Relaxed structures from a DFT study of an O vacancy near the interface of SiO2 on the polar faces of GaN

They can include metastable forms and reference structures, such as a clean host or a free molecule. Learned potentials proposed many of the starting structures, and made any amorphous part.

A periodic cell (Ga79H6N75O72Si33, charge +2), relaxed in HSE06:
265
Lattice="11.4786 0 0 -0.4415 11.4701 0 0.483 -0.349 25.1699" pbc="T T T"
N 8.472 7.229 0.516
N 2.31 8.871 0.456
N 4.609 11.14 0.606
N 9.397 4.207 0.713
N 3.239 5.758 0.727
N 0.133 6.5 0.738
N 5.425 8.043 0.694
N 6.262 4.907 0.755
N 10.723 9.587 0.841
N 1.902 0.479 0.866
N 10.329 1.213 0.916
N 7.213 1.951 0.905
N 1.026 3.492 0.866
N 7.735 10.379 0.852
N 4.126 2.747 0.977
Ga 4.088 9.377 1.215
Ga 3.735 0.907 1.347
Ga 8.029 5.457 1.264
Ga 1.895 7.083 1.271
Ga 10.268 7.758 1.256
Ga 7.214 8.574 1.322
Ga 1.039 10.111 1.332
Ga 6.773 0.139 1.381
Ga 8.992 2.456 1.438
Ga 2.78 4.021 1.44
Ga 11.137 4.76 1.373
Ga 5.014 6.231 1.37
Ga 0.577 1.727 1.504
Ga 5.898 3.211 1.526
Ga 9.468 10.915 1.495
N 4.11 9.342 3.224
N 6.774 0.145 3.348
N 3.698 0.914 3.335
N 11.165 4.748 3.337
N 8.08 5.52 3.261
N 5.007 6.281 3.317
N 1.917 7.071 3.26
N 10.27 7.8 3.254
N 7.212 8.561 3.281
N 1.04 10.093 3.297
N 0.601 1.703 3.429
N 8.973 2.461 3.396
N 5.893 3.215 3.443
N 2.787 4.004 3.38
N 9.436 10.871 3.423
Ga 3.238 5.799 3.94
Ga 0.14 6.549 3.897
Ga 8.525 7.284 3.929
Ga 5.437 8.075 3.908
Ga 2.37 8.838 3.924
Ga 10.757 9.565 3.94
Ga 4.567 11.104 3.945
Ga 1.932 0.404 3.955
Ga 10.307 1.193 4.02
Ga 7.214 1.923 4.004
Ga 4.109 2.703 3.986
Ga 1.019 3.498 3.993
Ga 9.391 4.261 3.959
Ga 6.338 5.021 3.97
Ga 7.656 10.338 3.963
N 1.92 0.409 5.921
N 7.207 1.935 5.95
N 4.113 2.715 5.945
N 1.023 3.485 5.937
N 9.394 4.259 5.921
N 6.335 5.022 5.927
N 3.256 5.793 5.901
N 0.153 6.549 5.889
N 8.53 7.295 5.904
N 5.456 8.072 5.891
N 2.377 8.847 5.903
N 10.766 9.581 5.903
N 7.664 10.342 5.929
N 4.576 11.111 5.919
N 10.312 1.183 5.979
Ga 3.685 0.916 6.524
Ga 8.969 2.467 6.539
Ga 5.894 3.235 6.539
Ga 2.789 4.013 6.514
Ga 11.166 4.757 6.504
Ga 5.021 6.296 6.543
Ga 1.931 7.059 6.495
Ga 10.29 7.817 6.519
Ga 4.147 9.334 6.542
Ga 1.035 10.106 6.538
Ga 9.437 10.843 6.543
Ga 6.787 0.148 6.552
Ga 0.614 1.693 6.551
Ga 8.083 5.527 6.58
Ga 7.216 8.568 6.557
N 6.802 0.152 8.518
N 3.685 0.923 8.485
N 0.632 1.698 8.538
N 8.961 2.457 8.485
N 5.889 3.243 8.501
N 2.772 4.029 8.466
N 11.16 4.747 8.463
N 5.037 6.293 8.525
N 1.957 7.065 8.469
N 10.287 7.825 8.49
N 7.227 8.572 8.537
N 4.168 9.336 8.534
N 1.039 10.118 8.528
N 9.464 10.831 8.511
N 8.074 5.52 8.56
Ga 10.295 1.179 9.039
Ga 4.096 2.741 9.031
Ga 0.155 6.542 8.958
Ga 7.2 1.953 9.124
Ga 1.023 3.518 9.104
Ga 9.401 4.223 9.126
Ga 3.285 5.769 9.103
Ga 2.379 8.861 9.064
Ga 4.587 11.154 9.093
Ga 1.954 0.414 9.158
Ga 6.309 4.999 9.217
Ga 8.538 7.299 9.181
Ga 5.494 8.048 9.191
Ga 10.777 9.568 9.194
Ga 7.7 10.355 9.164
N 4.029 2.787 10.926
N 0.227 6.546 10.874
N 10.309 1.184 10.958
N 7.161 1.95 11.088
N 0.968 3.525 11.127
N 9.396 4.195 11.078
N 3.28 5.788 11.095
N 2.402 8.861 11.072
N 7.759 10.377 11.119
N 4.554 11.174 11.07
N 1.971 0.444 11.245
N 6.249 4.974 11.245
N 8.544 7.277 11.172
N 5.502 8.069 11.231
N 10.839 9.495 11.233
Ga 1.956 7.06 11.31
Ga 0.559 1.698 11.441
Ga 4.173 9.382 11.488
Ga 11.123 4.85 11.609
Ga 6.813 0.158 11.708
Ga 3.784 1.066 11.693
Ga 8.959 2.401 11.7
Ga 5.766 3.133 11.68
Ga 10.358 7.642 11.67
Ga 9.549 10.885 11.725
Ga 2.767 4.012 11.765
Ga 8.057 5.453 11.754
Ga 7.297 8.625 11.864
Ga 1.104 10.107 11.917
Ga 4.976 6.293 11.966
O 10.704 6.025 13.078
O 4.875 2.011 13.187
H 2.751 3.955 13.293
O 10.689 -0.071 13.358
O 8.861 1.852 13.422
O 6.037 11.108 13.403
O 8.229 5.305 13.538
O 1.802 9.967 13.604
O 7.437 8.89 13.679
O 4.766 6.345 13.782
Si 9.644 5.541 14.241
Si 9.69 0.791 14.311
Si 6.986 10.264 14.381
H 0.6 7.925 14.466
Si 4.914 2.411 14.766
Si 1.695 8.866 14.789
O 6.065 3.544 14.891
O 10.141 4.175 14.92
O 3.091 8.022 14.857
O 8.205 11.17 14.95
Si 3.888 6.617 15.11
O 3.489 2.873 15.328
O 2.764 5.429 15.272
O 9.642 6.761 15.302
O 10.525 1.599 15.441
O 5.31 1.081 15.67
O 0.957 3.405 15.663
O 5.94 10.052 15.683
Si 10.861 3.117 15.906
Si 2.444 3.974 15.921
O 7.369 5.775 16.019
Si 6.767 4.261 16.179
O 1.462 9.564 16.232
Si 5.02 11.142 16.317
Si 8.513 6.882 16.441
O 4.735 6.735 16.519
O 8.164 8.463 16.639
O 7.864 3.219 16.726
O 10.441 9.868 16.871
O 5.585 4.402 17.276
O 10.323 3.29 17.441
O 2.591 4.09 17.496
Si 0.452 9.591 17.495
Si 8.965 9.6 17.493
O 4.192 10.786 17.586
O 7.989 10.889 17.698
Si 5.238 5.889 17.845
O 9.091 6.422 17.872
Si 8.811 3.152 18.052
O 0.509 8.169 18.287
O 0.908 10.795 18.491
O 6.578 6.373 18.663
O 8.577 1.76 18.824
Si 2.705 4.84 18.908
O 4.032 5.777 18.901
Si 7.997 0.276 19.026
O 9.316 9.153 19.007
O 6.392 0.265 19.125
O 8.341 4.312 19.084
Si 8.111 5.922 19.067
Si 4.848 -0.191 19.178
O 1.423 5.787 19.158
O 3.966 1.134 19.36
Si 0.958 7.279 19.576
O 2.85 3.632 19.946
Si 1.169 -0.168 20.036
O 4.024 9.993 20.068
O 2.242 8.005 20.234
O 1.606 1.37 20.291
Si 3.068 2.094 20.342
Si 9.406 10.056 20.357
O 8.119 11.033 20.358
O 10.666 11.055 20.424
O 8.572 6.579 20.453
O 11.198 7.108 20.619
Si 2.826 9.319 20.966
O 1.652 10.424 21.017
Si 9.746 7.324 21.292
O 9.463 8.912 21.468
O 3.902 2.208 21.71
O 5.367 0.084 22.32
O 3.219 8.904 22.478
Si 4.824 1.503 22.823
O 9.645 6.743 22.817
O 5.726 8.98 23.406
O 4.946 4.518 23.5
O 1.116 7.657 23.547
O 9.8 2.247 23.631
O 6.031 2.272 23.582
O 11.074 4.609 23.553
O 2.35 5.06 23.572
O 8.379 4.429 23.654
O 6.979 6.584 23.664
O 7.803 -0.235 23.813
O 1.142 1.195 23.751
O 4.28 6.942 23.826
O 8.33 8.65 23.838
Si 2.289 8.7 23.813
Ga 5.618 10.723 23.764
O 9.924 10.668 23.837
Ga 0.783 5.901 23.945
Si 8.533 7.064 23.947
O 1.663 10.208 23.886
O 3.722 1.022 23.974
Ga 6.617 4.033 23.97
Ga 10.873 0.908 24.109
Si 9.808 3.785 24.056
Si 3.796 5.408 24.098
Si 5.746 7.584 24.092
Si 2.326 0.282 24.279
Si 8.46 10.183 24.253
H 1.518 3.089 25.014
H 11.153 9.36 24.996
H 7.671 1.57 25.05
H 4.696 2.421 25.133

A periodic cell (Ga79H6N75O72Si33, charge +1, net moment 1 μB), relaxed in HSE06:
265
Lattice="11.4786 0 0 -0.4415 11.4701 0 0.483 -0.349 25.1699" pbc="T T T"
N 2.312 8.877 0.447
N 8.474 7.235 0.517
N 4.609 11.147 0.609
N 9.396 4.213 0.71
N 6.263 4.912 0.748
N 3.238 5.763 0.723
N 0.132 6.506 0.734
N 5.428 8.047 0.693
N 10.724 9.596 0.836
N 1.905 0.49 0.858
N 10.329 1.218 0.915
N 7.213 1.956 0.903
N 1.025 3.498 0.86
N 7.736 10.384 0.853
N 4.128 2.752 0.971
Ga 4.088 9.381 1.217
Ga 8.028 5.463 1.268
Ga 1.895 7.09 1.27
Ga 10.27 7.767 1.26
Ga 7.215 8.579 1.329
Ga 1.041 10.12 1.328
Ga 6.774 0.145 1.388
Ga 3.736 0.914 1.356
Ga 8.993 2.462 1.442
Ga 2.78 4.026 1.439
Ga 11.136 4.766 1.373
Ga 5.014 6.235 1.369
Ga 0.578 1.734 1.505
Ga 5.897 3.218 1.526
Ga 9.469 10.92 1.499
N 10.269 7.809 3.25
N 4.11 9.35 3.219
N 6.774 0.152 3.349
N 3.697 0.922 3.336
N 11.164 4.755 3.331
N 8.079 5.528 3.26
N 5.007 6.29 3.311
N 1.916 7.08 3.25
N 7.211 8.568 3.282
N 1.039 10.103 3.288
N 0.6 1.711 3.426
N 8.973 2.468 3.394
N 5.892 3.224 3.44
N 2.785 4.011 3.373
N 9.437 10.879 3.422
Ga 3.236 5.808 3.938
Ga 0.138 6.558 3.899
Ga 8.526 7.292 3.936
Ga 5.435 8.082 3.915
Ga 2.369 8.848 3.924
Ga 10.758 9.573 3.947
Ga 1.93 0.411 3.962
Ga 10.307 1.201 4.027
Ga 7.214 1.932 4.009
Ga 4.107 2.714 3.991
Ga 1.018 3.507 3.997
Ga 9.391 4.27 3.965
Ga 6.336 5.031 3.975
Ga 7.657 10.346 3.971
Ga 4.566 11.11 3.952
N 1.917 0.417 5.921
N 7.206 1.946 5.948
N 4.109 2.729 5.943
N 1.021 3.496 5.935
N 9.391 4.269 5.92
N 6.331 5.036 5.926
N 3.254 5.804 5.885
N 0.149 6.559 5.875
N 8.531 7.306 5.905
N 5.453 8.083 5.89
N 2.375 8.86 5.888
N 10.768 9.59 5.904
N 7.666 10.352 5.93
N 4.574 11.12 5.919
N 10.311 1.192 5.979
Ga 3.682 0.928 6.526
Ga 8.969 2.477 6.547
Ga 5.892 3.248 6.543
Ga 2.785 4.035 6.524
Ga 11.165 4.772 6.513
Ga 1.928 7.071 6.494
Ga 10.294 7.824 6.533
Ga 6.786 0.158 6.557
Ga 0.614 1.705 6.561
Ga 8.08 5.538 6.588
Ga 5.01 6.306 6.556
Ga 7.214 8.577 6.564
Ga 4.139 9.34 6.556
Ga 1.039 10.11 6.553
Ga 9.44 10.851 6.554
N 1.95 7.08 8.428
N 6.803 0.164 8.514
N 3.682 0.941 8.478
N 0.632 1.708 8.54
N 8.961 2.466 8.487
N 5.888 3.256 8.496
N 2.767 4.06 8.465
N 11.156 4.763 8.46
N 5.02 6.306 8.526
N 10.291 7.836 8.495
N 7.228 8.584 8.535
N 4.157 9.343 8.534
N 1.046 10.122 8.533
N 9.466 10.841 8.517
N 8.067 5.533 8.56
Ga 4.087 2.768 9.024
Ga 0.182 6.559 8.997
Ga 10.296 1.189 9.053
Ga 7.196 1.966 9.128
Ga 1.022 3.538 9.105
Ga 9.402 4.238 9.13
Ga 2.365 8.831 9.117
Ga 4.581 11.163 9.086
Ga 1.957 0.419 9.159
Ga 6.294 5.018 9.218
Ga 3.247 5.819 9.158
Ga 8.542 7.312 9.187
Ga 5.49 8.057 9.192
Ga 10.786 9.576 9.207
Ga 7.7 10.365 9.171
N 4.022 2.809 10.91
N 0.244 6.555 10.873
N 10.314 1.191 10.974
N 7.157 1.966 11.087
N 0.966 3.539 11.117
N 9.388 4.202 11.077
N 3.252 5.834 11.093
N 2.403 8.855 11.069
N 7.763 10.391 11.12
N 4.557 11.193 11.05
N 1.976 0.458 11.247
N 6.239 4.992 11.239
N 8.543 7.296 11.175
N 5.505 8.086 11.224
N 10.859 9.511 11.255
Ga 0.567 1.719 11.431
Ga 4.162 9.394 11.45
Ga 11.124 4.878 11.592
Ga 10.376 7.637 11.65
Ga 6.81 0.169 11.704
Ga 3.79 1.089 11.682
Ga 8.956 2.412 11.705
Ga 5.755 3.152 11.668
Ga 2.769 4.061 11.746
Ga 8.049 5.469 11.746
Ga 9.555 10.887 11.742
Ga 1.915 7.062 11.755
Ga 4.941 6.31 11.947
Ga 7.292 8.64 11.874
Ga 1.162 10.101 11.891
O 10.654 6 13.081
O 4.839 2.022 13.159
H 2.738 3.978 13.274
H 1.675 7.13 13.279
O 10.653 -0.097 13.393
O 8.846 1.85 13.423
O 6.002 11.131 13.391
O 8.175 5.297 13.534
O 1.996 10.073 13.613
O 7.407 8.921 13.684
O 4.753 6.393 13.787
Si 9.596 5.521 14.234
Si 9.649 0.78 14.325
Si 6.916 10.28 14.402
Si 4.839 2.35 14.759
O 6.026 3.446 14.944
O 10.062 4.155 14.94
Si 2.413 9.464 15.014
O 8.145 11.184 14.97
O 3.221 8.101 15.051
Si 3.937 6.615 15.151
O 3.425 2.911 15.272
O 2.761 5.486 15.31
O 9.599 6.734 15.306
O 10.513 1.591 15.441
O 5.074 0.975 15.603
O 5.844 10.025 15.647
O 0.91 3.466 15.653
Si 10.825 3.114 15.905
Si 2.41 4.01 15.9
O 7.357 5.682 16.05
Si 4.592 10.919 16.062
Si 6.745 4.167 16.213
O 1.41 9.635 16.223
Si 8.485 6.812 16.459
O 4.792 6.669 16.555
O 8.117 8.386 16.68
O 7.854 3.139 16.752
O 10.405 9.796 16.835
O 5.585 4.323 17.333
O 10.313 3.25 17.455
O 2.58 4.074 17.479
Si 8.934 9.54 17.491
Si 0.397 9.578 17.499
O 4.097 10.704 17.552
O 7.98 10.829 17.695
Si 5.253 5.816 17.886
O 9.089 6.353 17.883
Si 8.805 3.081 18.071
O 0.535 8.149 18.256
O 0.816 10.786 18.5
O 6.586 6.299 18.712
O 8.57 1.689 18.838
Si 2.688 4.805 18.897
O 4.026 5.727 18.922
Si 7.943 0.214 18.998
O 9.346 9.122 19.003
Si 4.804 -0.227 19.088
O 6.345 0.223 19.107
O 8.349 4.243 19.113
O 1.41 5.763 19.142
Si 8.124 5.851 19.087
O 3.922 1.107 19.294
Si 0.964 7.258 19.558
O 2.799 3.589 19.929
Si 1.116 -0.196 20.056
O 3.979 10.001 20.053
O 2.255 7.966 20.216
O 1.597 1.324 20.323
Si 3.06 2.053 20.31
O 8.057 10.963 20.339
Si 9.371 10.032 20.353
O 8.595 6.522 20.466
O 10.611 11.059 20.456
O 11.204 7.109 20.606
Si 2.808 9.298 20.947
O 1.583 10.348 21.005
Si 9.751 7.305 21.29
O 9.44 8.885 21.463
O 3.93 2.183 21.657
O 5.354 0.065 22.338
O 3.21 8.889 22.46
Si 4.829 1.501 22.803
O 9.658 6.743 22.825
O 5.728 8.983 23.41
O 4.939 4.512 23.501
O 1.106 7.672 23.549
O 6.041 2.275 23.551
O 9.801 2.252 23.627
O 8.379 4.43 23.647
O 11.077 4.611 23.552
O 2.348 5.077 23.566
O 1.136 1.199 23.745
O 6.986 6.589 23.662
O 7.804 -0.232 23.814
O 4.291 6.941 23.821
Si 2.289 8.709 23.804
O 8.335 8.654 23.839
Ga 5.618 10.725 23.779
O 9.923 10.671 23.835
Ga 0.779 5.912 23.946
Si 8.54 7.068 23.949
O 1.686 10.225 23.873
O 3.71 1.065 23.958
Ga 6.616 4.031 23.963
Ga 10.869 0.911 24.11
Si 9.808 3.789 24.055
Si 3.796 5.413 24.097
Si 5.752 7.586 24.094
Si 2.331 0.3 24.273
Si 8.461 10.186 24.255
H 7.673 1.573 25.049
H 1.514 3.094 25.009
H 11.151 9.366 24.991
H 4.688 2.42 25.127

A periodic cell (Ga79H6N75O72Si33), relaxed in HSE06:
265
Lattice="11.4786 0 0 -0.4415 11.4701 0 0.483 -0.349 25.1699" pbc="T T T"
N 2.309 8.88 0.443
N 8.473 7.235 0.509
N 4.606 11.147 0.613
N 9.391 4.213 0.711
N 6.259 4.911 0.748
N 3.234 5.765 0.723
N 0.128 6.508 0.733
N 5.426 8.044 0.694
N 10.721 9.596 0.835
N 1.901 0.491 0.859
N 10.323 1.219 0.915
N 7.209 1.955 0.906
N 1.02 3.499 0.861
N 7.733 10.382 0.852
N 4.124 2.752 0.974
Ga 4.084 9.38 1.218
Ga 8.024 5.466 1.267
Ga 1.891 7.093 1.269
Ga 10.265 7.768 1.26
Ga 7.213 8.577 1.328
Ga 1.039 10.12 1.326
Ga 6.771 0.143 1.391
Ga 3.731 0.914 1.358
Ga 8.988 2.462 1.445
Ga 2.776 4.027 1.44
Ga 11.132 4.769 1.374
Ga 5.011 6.234 1.372
Ga 0.573 1.734 1.506
Ga 5.893 3.218 1.529
Ga 9.465 10.92 1.501
N 1.91 7.079 3.25
N 10.262 7.808 3.249
N 4.105 9.348 3.219
N 3.692 0.921 3.337
N 11.158 4.755 3.331
N 8.073 5.528 3.259
N 5.002 6.288 3.312
N 7.206 8.567 3.281
N 1.034 10.102 3.286
N 6.769 0.15 3.351
N 0.594 1.709 3.426
N 8.967 2.467 3.396
N 5.886 3.223 3.441
N 2.78 4.01 3.373
N 9.431 10.877 3.423
Ga 3.231 5.806 3.943
Ga 0.132 6.557 3.904
Ga 8.52 7.291 3.943
Ga 5.429 8.081 3.92
Ga 2.363 8.847 3.928
Ga 1.924 0.409 3.967
Ga 10.301 1.199 4.032
Ga 7.207 1.93 4.015
Ga 4.101 2.712 3.997
Ga 1.013 3.505 4
Ga 9.384 4.269 3.969
Ga 6.33 5.03 3.982
Ga 10.753 9.572 3.952
Ga 7.652 10.344 3.978
Ga 4.56 11.108 3.957
N 1.91 0.413 5.921
N 4.101 2.725 5.944
N 1.014 3.493 5.934
N 9.382 4.267 5.921
N 6.322 5.034 5.93
N 3.248 5.801 5.887
N 0.141 6.557 5.875
N 8.522 7.304 5.908
N 5.446 8.08 5.891
N 2.367 8.857 5.887
N 10.761 9.588 5.904
N 7.658 10.348 5.934
N 4.567 11.117 5.919
N 10.304 1.188 5.98
N 7.197 1.942 5.951
Ga 3.674 0.923 6.537
Ga 2.777 4.031 6.534
Ga 11.158 4.769 6.519
Ga 1.921 7.069 6.5
Ga 10.286 7.824 6.543
Ga 6.777 0.154 6.569
Ga 0.608 1.701 6.569
Ga 8.96 2.473 6.553
Ga 5.883 3.245 6.553
Ga 8.071 5.537 6.598
Ga 5.003 6.306 6.57
Ga 7.204 8.574 6.578
Ga 4.131 9.338 6.564
Ga 1.032 10.107 6.565
Ga 9.434 10.846 6.564
N 1.941 7.075 8.428
N 6.791 0.158 8.521
N 3.673 0.934 8.483
N 0.625 1.702 8.539
N 8.95 2.462 8.488
N 5.877 3.253 8.5
N 2.757 4.053 8.47
N 11.148 4.756 8.459
N 5.011 6.307 8.535
N 10.28 7.835 8.499
N 7.213 8.58 8.544
N 4.147 9.339 8.531
N 1.038 10.118 8.536
N 9.461 10.835 8.521
N 8.056 5.531 8.564
Ga 4.077 2.759 9.04
Ga 0.172 6.556 9
Ga 10.289 1.185 9.058
Ga 7.184 1.962 9.14
Ga 1.012 3.528 9.117
Ga 9.391 4.235 9.135
Ga 2.359 8.827 9.132
Ga 4.568 11.152 9.108
Ga 1.949 0.413 9.184
Ga 6.281 5.013 9.234
Ga 3.237 5.815 9.168
Ga 8.53 7.311 9.204
Ga 5.472 8.062 9.222
Ga 10.785 9.572 9.233
Ga 7.693 10.361 9.184
N 4.009 2.799 10.919
N 0.23 6.548 10.868
N 10.302 1.187 10.97
N 7.146 1.962 11.092
N 0.95 3.527 11.122
N 9.377 4.2 11.075
N 3.242 5.822 11.095
N 2.392 8.84 11.065
N 7.761 10.387 11.124
N 4.544 11.185 11.061
N 1.965 0.452 11.248
N 6.228 4.984 11.244
N 8.53 7.295 11.184
N 5.485 8.093 11.246
N 10.86 9.504 11.275
Ga 0.554 1.702 11.457
Ga 4.129 9.399 11.525
Ga 11.114 4.874 11.591
Ga 6.802 0.162 11.713
Ga 3.78 1.079 11.716
Ga 8.946 2.409 11.707
Ga 5.739 3.141 11.698
Ga 10.369 7.629 11.669
Ga 2.757 4.053 11.755
Ga 8.037 5.465 11.752
Ga 1.903 7.055 11.764
Ga 9.553 10.882 11.754
Ga 7.277 8.644 11.902
Ga 4.928 6.304 11.963
Ga 1.179 10.09 11.953
O 10.637 6.007 13.07
O 4.843 2.025 13.161
H 2.712 3.96 13.281
H 1.646 7.1 13.279
O 10.678 -0.054 13.38
O 8.854 1.87 13.428
O 6.004 11.121 13.388
O 8.175 5.274 13.535
O 2.132 10.107 13.562
O 7.413 8.93 13.699
O 4.762 6.345 13.791
Si 9.592 5.519 14.234
Si 9.654 0.792 14.327
Si 6.897 10.284 14.439
Si 4.85 2.307 14.785
O 6.032 3.427 14.946
O 10.085 4.164 14.936
O 3.202 8.084 14.975
Si 2.63 9.61 15.043
O 8.162 11.186 14.951
Si 3.913 6.639 15.135
O 3.435 2.909 15.266
O 2.758 5.48 15.307
O 9.591 6.74 15.292
O 10.512 1.601 15.449
O 5.075 0.946 15.6
O 0.923 3.458 15.66
O 5.852 10.049 15.666
Si 10.839 3.121 15.91
Si 2.428 4.005 15.896
O 7.351 5.69 16.039
Si 4.446 10.827 15.964
O 1.418 9.615 16.129
Si 6.743 4.169 16.203
Si 8.478 6.822 16.447
O 4.78 6.676 16.546
O 8.13 8.395 16.674
O 7.868 3.162 16.752
O 10.429 9.792 16.827
O 5.591 4.332 17.33
Si 0.459 9.573 17.416
O 10.325 3.27 17.458
O 2.594 4.068 17.479
Si 8.963 9.543 17.479
O 4.131 10.713 17.55
O 8.031 10.846 17.694
Si 5.254 5.831 17.867
O 9.091 6.352 17.866
Si 8.815 3.096 18.07
O 0.57 8.156 18.227
O 0.865 10.776 18.448
O 6.59 6.311 18.701
O 8.59 1.705 18.838
Si 2.704 4.809 18.89
O 4.039 5.733 18.92
Si 4.84 -0.226 19.047
Si 7.97 0.222 18.991
O 9.349 9.102 18.995
O 6.381 0.23 19.137
O 8.357 4.255 19.119
O 1.426 5.767 19.14
Si 8.127 5.863 19.074
O 3.97 1.121 19.295
Si 0.986 7.273 19.53
O 2.82 3.597 19.93
Si 1.152 -0.203 19.994
O 4.011 10.017 20.055
O 2.275 7.973 20.208
O 1.62 1.322 20.274
Si 3.083 2.052 20.285
Si 9.402 10.033 20.325
O 8.098 10.976 20.334
O 10.648 11.053 20.403
O 8.604 6.539 20.453
O 11.221 7.121 20.585
Si 2.833 9.312 20.922
O 1.604 10.358 20.979
Si 9.769 7.319 21.267
O 9.472 8.9 21.456
O 3.919 2.182 21.662
O 5.349 0.066 22.349
O 3.211 8.9 22.452
Si 4.821 1.503 22.8
O 9.663 6.751 22.809
O 5.731 8.986 23.418
O 4.938 4.517 23.502
O 1.105 7.677 23.547
O 6.034 2.277 23.553
O 9.798 2.255 23.628
O 8.376 4.433 23.648
O 11.073 4.614 23.557
O 2.345 5.082 23.568
O 6.989 6.592 23.658
O 7.801 -0.228 23.821
O 1.132 1.208 23.754
O 4.292 6.943 23.82
Si 2.288 8.717 23.788
O 8.338 8.658 23.832
Ga 5.615 10.728 23.783
O 9.922 10.674 23.838
Ga 0.775 5.919 23.941
Si 8.546 7.072 23.934
O 1.679 10.231 23.871
O 3.707 1.069 23.964
Ga 6.613 4.029 23.962
Ga 10.866 0.914 24.11
Si 9.804 3.792 24.057
Si 3.793 5.416 24.096
Si 5.754 7.586 24.094
Si 2.328 0.304 24.272
Si 8.459 10.188 24.253
H 1.509 3.094 25.01
H 11.147 9.367 24.991
H 7.669 1.57 25.052
H 4.686 2.418 25.129
